Relaxed point defects in ZrLi2O3 (C2/m)

Each is one defect in a periodic cell, named by the atoms that it adds and removes. Nearby atoms may have rearranged, and its site needn't be the most stable one. Unless it was free, the lattice is the bulk crystal's, which may come from another functional.

One O vacancy (Li32O47Zr16, charge +2), loosely relaxed in r2SCAN:
95
Lattice="3.6545 0 -9.8165 -5.4228 -9.3051 0.0333 -5.4228 9.3051 0.0333" pbc="T T T"
Zr 0.881 -3.107 -9.781
Zr -4.485 -3.044 -9.756
Li -4.496 0.051 -9.764
Zr 0.996 3.149 -9.768
Zr -1.654 1.538 -9.73
Zr -1.809 7.661 -9.692
O -0.877 -3.055 -8.674
O -3.536 -1.57 -8.654
O 1.837 -1.644 -8.657
O -3.512 1.683 -8.711
O -3.691 -4.596 -8.564
O -0.931 -0.011 -8.596
O -6.418 0.059 -8.605
O 2.043 1.742 -8.62
O -0.762 3.048 -8.647
O -3.835 4.573 -8.585
O -0.827 6.256 -8.614
Li -2.585 -3.3 -7.375
Li -2.648 -9.062 -7.287
Li -5.379 -1.506 -7.256
Li 0.08 -1.36 -7.348
Li -2.595 -0.106 -7.269
Li -5.195 1.184 -7.324
Li -2.829 3.197 -7.313
Li -0.044 4.687 -7.347
Li -2.699 6.057 -7.257
Li -3.005 -6.059 -7.157
Li -0.003 1.449 -7.216
Li -5.246 4.845 -7.193
O -1.621 -4.648 -6.142
O -4.376 -0.045 -6.079
O -4.569 2.948 -6.107
O -4.563 -6.28 -5.953
O -4.565 -3.045 -6.001
O -7.232 -1.622 -5.998
O -1.824 -1.617 -6.032
O 1.033 0.044 -6.048
O -7.322 1.642 -5.992
O -1.832 1.606 -6.017
O -1.717 4.649 -6.043
O -4.523 6.291 -6.046
Zr -0.854 -3.078 -4.911
Zr -3.583 -1.596 -4.894
Li -6.295 -0.019 -4.903
Li -0.873 -0.001 -4.865
Zr -3.608 1.538 -4.891
Zr -6.306 3.085 -4.936
Zr -0.911 3.087 -4.873
Zr -3.566 7.767 -4.927
Li -3.638 -4.653 -4.811
Zr -6.305 -3.102 -4.845
Li -3.573 4.673 -4.809
Zr -3.602 -7.726 -4.744
O 0.106 -1.638 -3.768
O -5.362 1.606 -3.768
O -2.59 -6.243 -3.727
O -5.531 -4.651 -3.657
O -2.609 -3.047 -3.746
O -5.332 -1.638 -3.715
O -2.823 -0.019 -3.7
O 0.049 1.643 -3.695
O -2.683 3.005 -3.731
O -5.475 4.652 -3.74
O -2.645 6.288 -3.737
O -8.197 -0.02 -3.637
Li -1.781 -4.544 -2.577
Li -4.502 -3.179 -2.46
Li -7.189 -1.448 -2.453
Li -4.505 -0.117 -2.454
Li -6.918 1.302 -2.549
Li -2.004 1.374 -2.487
Li -4.485 3.25 -2.473
Li -1.864 4.751 -2.474
Li -4.447 6.115 -2.47
Li -4.53 9.03 -2.47
Li -4.658 -6.008 -2.357
Li -1.854 -1.479 -2.431
O -0.881 -0.06 -1.199
O -6.155 0.037 -1.153
O -6.234 3.055 -1.166
O -3.583 -4.667 -1.148
O -6.417 -2.981 -1.123
O -9.168 -1.622 -1.055
O -3.681 -1.644 -1.123
O -3.568 1.613 -1.061
O -3.488 4.672 -1.147
O -6.272 -6.176 -1.014
O -6.408 6.236 -1.047
O -9.134 1.705 -0.95
Li -5.492 -4.486 -0.239
Zr -7.911 3.116 -0.185
Zr -5.529 -7.897 -0.142
Li -5.291 4.662 -0.072
Zr -5.448 -1.548 0.023
Li -2.774 -0.075 -0.012

One O vacancy (Li32O47Zr16), loosely relaxed in r2SCAN:
95
Lattice="3.6545 0 -9.8165 -5.4228 -9.3051 0.0333 -5.4228 9.3051 0.0333" pbc="T T T"
Zr -4.485 -3.077 -9.754
Zr 0.939 -3.095 -9.792
Li -4.489 0.022 -9.761
Zr 0.956 3.092 -9.799
O 1.889 -1.625 -8.678
O -0.802 3.035 -8.667
O -0.821 6.265 -8.651
O -3.701 -4.638 -8.574
O -0.822 -3.021 -8.643
O -3.521 -1.613 -8.639
O -6.387 -0.012 -8.574
O -0.956 -0.002 -8.611
O -3.503 1.622 -8.636
O 1.966 1.687 -8.632
O -3.748 4.625 -8.576
Li 0.025 -1.399 -7.352
Li -5.27 1.35 -7.386
Li -0.014 4.69 -7.367
Li -2.874 -6.049 -7.251
Li -2.635 -3.252 -7.347
Li -5.422 -1.422 -7.308
Li -2.667 0.006 -7.337
Li -8.058 0.088 -7.279
Li -0.016 1.419 -7.31
Li -2.747 3.21 -7.332
Li -5.319 4.758 -7.251
Li -2.644 6.09 -7.331
O -1.683 -4.652 -6.078
O -4.38 -0.005 -6.061
O 1.02 0.011 -6.071
O -1.685 4.662 -6.067
O -4.551 -6.281 -6.001
O -4.561 -3.029 -6.007
O -7.257 -1.625 -5.994
O -1.828 -1.629 -6.026
O -7.285 1.6 -5.974
O -1.835 1.625 -6.032
O -4.533 3.031 -6.014
O -4.551 6.273 -6.016
Zr -0.881 -3.096 -4.88
Zr -3.588 -1.571 -4.897
Li -6.31 0.007 -4.859
Li -0.877 -0.003 -4.878
Zr -3.591 1.559 -4.872
Zr -6.307 3.074 -4.903
Zr -0.89 3.097 -4.899
Li -3.596 4.648 -4.861
Zr -3.595 7.746 -4.895
Zr -3.604 -7.74 -4.831
Li -3.596 -4.655 -4.839
Zr -6.305 -3.084 -4.849
O -2.626 -6.262 -3.754
O 0.083 -1.638 -3.758
O 0.054 1.631 -3.754
O -5.51 -4.649 -3.679
O -2.636 -3.033 -3.739
O -5.339 -1.622 -3.726
O -8.219 -0.009 -3.66
O -2.792 -0.009 -3.706
O -5.347 1.62 -3.744
O -2.639 3.025 -3.74
O -5.504 4.638 -3.698
O -2.643 6.277 -3.742
Li -4.558 -6.071 -2.392
Li -7.23 -4.626 -2.408
Li -4.498 -3.208 -2.427
Li -1.796 -1.451 -2.447
Li -7.239 -1.416 -2.403
Li -9.9 -0.023 -2.361
Li -4.513 -0.037 -2.436
Li -7.188 1.422 -2.406
Li -1.813 1.383 -2.447
Li -4.516 3.224 -2.445
Li -7.193 4.644 -2.422
Li -4.468 6.08 -2.437
O -6.204 -0.005 -1.156
O -0.766 -0.037 -1.211
O -6.342 2.982 -1.156
O -3.498 4.651 -1.158
O -6.339 -6.243 -1.077
O -3.535 -4.664 -1.149
O -6.382 -3.031 -1.097
O -9.093 -1.631 -1.091
O -3.67 -1.641 -1.124
O -9.079 1.617 -1.13
O -3.618 1.595 -1.094
O -6.382 6.241 -1.083
Li -5.458 -4.575 -0.056
Zr -5.416 -7.734 0.015
Zr -5.423 -1.557 0.032
Li -2.736 -0.015 0.005
Zr -5.417 1.572 0.021
Zr -8.129 3.09 0.005
Li -5.385 4.661 -0.011
Zr -5.433 7.75 0.027

One O vacancy (Li32O47Zr16, charge -2), loosely relaxed in r2SCAN:
95
Lattice="3.6545 0 -9.8165 -5.4228 -9.3051 0.0333 -5.4228 9.3051 0.0333" pbc="T T T"
Zr -4.537 -3.077 -9.764
Zr -1.763 -1.567 -9.768
Zr -1.803 1.604 -9.776
Zr -1.772 7.924 -9.758
Zr -1.699 -7.76 -9.681
Li -4.474 0.011 -9.721
Zr -4.608 3.07 -9.727
O 1.896 -1.595 -8.676
O -0.823 3.052 -8.674
O -3.736 -4.643 -8.591
O -0.77 -2.988 -8.636
O -3.507 -1.657 -8.607
O -0.948 -0.002 -8.605
O -3.489 1.586 -8.572
O 1.943 1.7 -8.622
O -3.761 4.638 -8.58
O -0.823 6.254 -8.633
O -6.192 -0.087 -8.438
Li -0.064 4.68 -7.453
Li 0.041 -4.396 -7.369
Li -2.671 -3.237 -7.384
Li -5.323 -1.47 -7.362
Li 0.107 -1.427 -7.412
Li -5.158 1.236 -7.449
Li 0.064 1.412 -7.382
Li -2.569 6.129 -7.404
Li -2.926 -5.992 -7.315
Li -2.623 0.033 -7.328
Li -2.812 3.236 -7.326
Li -7.976 0.02 -7.202
O -1.699 -4.653 -6.103
O -1.672 4.668 -6.093
O -4.519 -6.283 -6.006
O -4.564 -3.006 -6.013
O -7.294 -1.628 -5.977
O -1.832 -1.631 -6.007
O -4.336 0.008 -6.032
O 1.017 -0.007 -6.044
O -1.804 1.604 -6.012
O -4.469 3.045 -5.982
O -4.577 6.27 -5.998
O -7.274 1.53 -5.939
Zr -6.283 3.054 -4.99
Zr -6.312 -3.075 -4.855
Zr -0.909 -3.122 -4.866
Zr -3.585 -1.559 -4.886
Li -0.873 -0.011 -4.926
Zr -0.871 3.109 -4.937
Li -3.609 4.639 -4.862
Zr -3.62 7.716 -4.853
Zr -3.593 -7.749 -4.817
Li -3.598 -4.66 -4.832
Li -6.291 0.009 -4.825
Zr -3.554 1.565 -4.82
O -2.597 -6.269 -3.786
O -2.673 -3.065 -3.76
O -5.339 1.627 -3.76
O -2.605 3.061 -3.761
O -5.5 -4.64 -3.707
O 0.048 -1.666 -3.746
O -5.348 -1.609 -3.741
O -2.769 -0.015 -3.694
O 0.069 1.662 -3.748
O -5.532 4.608 -3.71
O -2.642 6.254 -3.746
O -8.242 -0.023 -3.634
Li -1.69 -1.347 -2.454
Li -1.873 4.646 -2.467
Li -4.458 -3.23 -2.436
Li -4.479 -0.009 -2.366
Li -1.616 1.433 -2.411
Li -4.655 3.217 -2.4
Li -7.244 4.442 -2.421
Li -4.682 -6.099 -2.311
Li -7.284 -1.399 -2.33
Li -9.879 0.049 -2.296
Li -7.266 1.447 -2.331
Li -4.648 6.097 -2.32
O -0.802 0.001 -1.332
O -6.434 -6.238 -1.178
O -3.55 -4.63 -1.188
O -6.386 2.973 -1.179
O -3.557 4.666 -1.177
O -6.398 -3.018 -1.098
O -9.082 -1.588 -1.088
O -3.676 -1.622 -1.145
O -6.227 -0.009 -1.134
O -9.055 1.548 -1.109
O -3.664 1.583 -1.114
O -6.342 6.259 -1.091
Li -5.468 -4.676 -0.163
Zr -2.66 -3.092 -0.063
Li -2.731 0.01 -0.05
Zr -2.686 3.072 -0.055
Li -5.404 4.7 0.012

One O vacancy (Li32O47Zr16, charge -1, atomic moments summing to 0.8 μB), loosely relaxed in r2SCAN:
95
Lattice="3.6545 0 -9.8165 -5.4228 -9.3051 0.0333 -5.4228 9.3051 0.0333" pbc="T T T"
Zr -4.501 -3.082 -9.752
Zr -1.766 -1.556 -9.782
Li -4.486 0.012 -9.758
Zr -4.554 3.069 -9.755
Zr -1.699 -7.7 -9.741
O 1.892 -1.604 -8.686
O -0.812 3.038 -8.668
O -3.718 -4.642 -8.577
O -0.797 -3.007 -8.646
O -3.512 -1.635 -8.623
O -0.953 -0.002 -8.61
O -3.496 1.591 -8.596
O 1.968 1.698 -8.628
O -3.755 4.636 -8.576
O -0.831 6.263 -8.648
O -6.311 -0.053 -8.521
Li -2.635 -3.245 -7.371
Li 0.055 -1.413 -7.38
Li -5.209 1.269 -7.421
Li -0.037 4.675 -7.399
Li -2.608 6.101 -7.369
Li -2.903 -6.02 -7.272
Li 0.069 -4.459 -7.328
Li -5.418 -1.442 -7.33
Li -2.657 0.015 -7.344
Li -8.04 0.078 -7.258
Li -0.005 1.418 -7.338
Li -2.777 3.219 -7.329
O -1.686 -4.647 -6.088
O -4.365 0 -6.053
O 1.015 0.004 -6.062
O -1.682 4.663 -6.073
O -4.54 -6.275 -6.002
O -4.566 -3.025 -6.006
O -7.272 -1.628 -5.987
O -1.83 -1.633 -6.02
O -7.286 1.573 -5.964
O -1.819 1.617 -6.019
O -4.5 3.037 -6
O -4.568 6.274 -6.011
Zr -0.895 -3.106 -4.866
Zr -3.59 -1.565 -4.9
Li -0.878 -0.005 -4.894
Zr -6.295 3.063 -4.945
Zr -0.881 3.101 -4.91
Li -3.601 4.644 -4.865
Zr -3.609 7.734 -4.88
Zr -3.599 -7.74 -4.825
Li -3.599 -4.655 -4.837
Zr -6.309 -3.079 -4.842
Li -6.305 0.007 -4.838
Zr -3.576 1.559 -4.848
O -2.613 -6.263 -3.77
O -2.655 -3.042 -3.751
O 0.066 -1.644 -3.755
O -5.344 1.619 -3.755
O -2.629 3.045 -3.752
O -5.506 -4.646 -3.684
O -5.341 -1.617 -3.732
O -8.227 -0.017 -3.656
O -2.777 -0.012 -3.703
O 0.061 1.644 -3.746
O -5.512 4.624 -3.705
O -2.647 6.271 -3.742
Li -1.746 -1.387 -2.452
Li -4.61 -6.07 -2.355
Li -4.461 -3.212 -2.436
Li -7.268 -1.414 -2.363
Li -4.493 -0.024 -2.402
Li -7.243 1.439 -2.358
Li -1.708 1.404 -2.41
Li -4.578 3.221 -2.424
Li -7.206 4.535 -2.408
Li -1.827 4.648 -2.439
Li -4.532 6.088 -2.387
Li -9.887 0.023 -2.326
O -0.773 -0.018 -1.254
O -3.525 -4.633 -1.183
O -6.37 2.984 -1.169
O -3.524 4.654 -1.163
O -6.39 -6.249 -1.129
O -6.389 -3.031 -1.096
O -9.084 -1.626 -1.091
O -3.672 -1.627 -1.135
O -6.217 -0.009 -1.147
O -9.042 1.545 -1.126
O -3.645 1.586 -1.1
O -6.349 6.249 -1.086
Li -5.447 -4.616 -0.122
Zr -2.689 -3.097 -0.022
Li -2.734 -0.003 -0.01
Zr -5.453 1.593 0.026
Zr -2.69 3.074 -0.012
Li -5.396 4.678 -0.008
Zr -5.433 7.824 0.027

One O vacancy (Li32O47Zr16, charge +1, atomic moments summing to 0.4 μB), loosely relaxed in r2SCAN:
95
Lattice="3.6545 0 -9.8165 -5.4228 -9.3051 0.0333 -5.4228 9.3051 0.0333" pbc="T T T"
Zr -4.481 -3.074 -9.755
Zr 0.924 -3.1 -9.788
Zr -1.724 1.549 -9.761
Zr 0.967 3.11 -9.79
Zr -1.783 7.709 -9.752
O -0.837 -3.039 -8.655
O 1.881 -1.635 -8.667
O -3.523 1.632 -8.663
O -0.792 3.034 -8.658
O -3.689 -4.63 -8.574
O -3.522 -1.606 -8.642
O -6.387 0.013 -8.584
O -0.95 -0.004 -8.602
O 1.984 1.691 -8.64
O -3.767 4.606 -8.584
O -0.823 6.264 -8.636
Li -2.618 -3.261 -7.354
Li -0.017 4.692 -7.352
Li -2.641 -9.182 -7.296
Li -5.408 -1.455 -7.288
Li 0.032 -1.394 -7.339
Li -2.643 -0.04 -7.308
Li -5.221 1.267 -7.347
Li -0.012 1.426 -7.277
Li -2.774 3.214 -7.316
Li -2.661 6.085 -7.303
Li -2.946 -6.049 -7.212
Li -5.279 4.82 -7.227
O -1.66 -4.645 -6.102
O -4.378 -0.015 -6.069
O 1.021 0.019 -6.063
O -4.546 3.001 -6.051
O -1.698 4.662 -6.059
O -4.556 -6.274 -5.991
O -4.563 -3.03 -6.006
O -7.252 -1.621 -5.994
O -1.83 -1.623 -6.027
O -7.301 1.622 -5.991
O -1.836 1.624 -6.026
O -4.543 6.279 -6.023
Zr -0.873 -3.088 -4.883
Zr -3.59 -1.574 -4.892
Li -6.306 -0.004 -4.868
Li -0.879 -0.002 -4.876
Zr -3.596 1.555 -4.872
Zr -6.309 3.082 -4.921
Zr -0.895 3.097 -4.895
Li -3.586 4.659 -4.851
Zr -3.587 7.752 -4.9
Zr -3.605 -7.732 -4.81
Li -3.615 -4.647 -4.832
Zr -6.307 -3.086 -4.844
O 0.088 -1.631 -3.758
O -2.614 -6.259 -3.747
O -5.517 -4.647 -3.675
O -2.632 -3.039 -3.739
O -5.337 -1.625 -3.722
O -8.211 -0.009 -3.653
O -2.8 -0.009 -3.703
O -5.358 1.617 -3.749
O 0.051 1.637 -3.737
O -2.651 3.021 -3.733
O -5.497 4.643 -3.713
O -2.645 6.282 -3.737
Li -1.786 -4.624 -2.507
Li -7.082 1.384 -2.478
Li -1.857 1.394 -2.474
Li -4.498 3.241 -2.458
Li -1.829 4.699 -2.458
Li -4.59 -6.048 -2.395
Li -4.493 -3.198 -2.446
Li -1.819 -1.451 -2.441
Li -7.224 -1.428 -2.416
Li -4.511 -0.053 -2.44
Li -4.463 6.093 -2.446
Li -4.495 9.206 -2.432
O -6.19 0.009 -1.15
O -0.799 -0.014 -1.179
O -3.499 4.657 -1.154
O -6.314 -6.226 -1.056
O -3.555 -4.672 -1.146
O -6.39 -3.018 -1.105
O -9.113 -1.63 -1.075
O -3.669 -1.64 -1.12
O -9.097 1.629 -1.086
O -3.619 1.61 -1.088
O -6.338 3.019 -1.128
O -6.39 6.252 -1.077
Li -5.477 -4.547 -0.14
Zr -8.051 3.079 -0.066
Zr -5.446 -7.803 -0.039
Zr -5.429 -1.558 0.027
Li -8.133 0.007 0.041
Li -2.74 -0.03 0.013
Li -5.364 4.656 -0.01
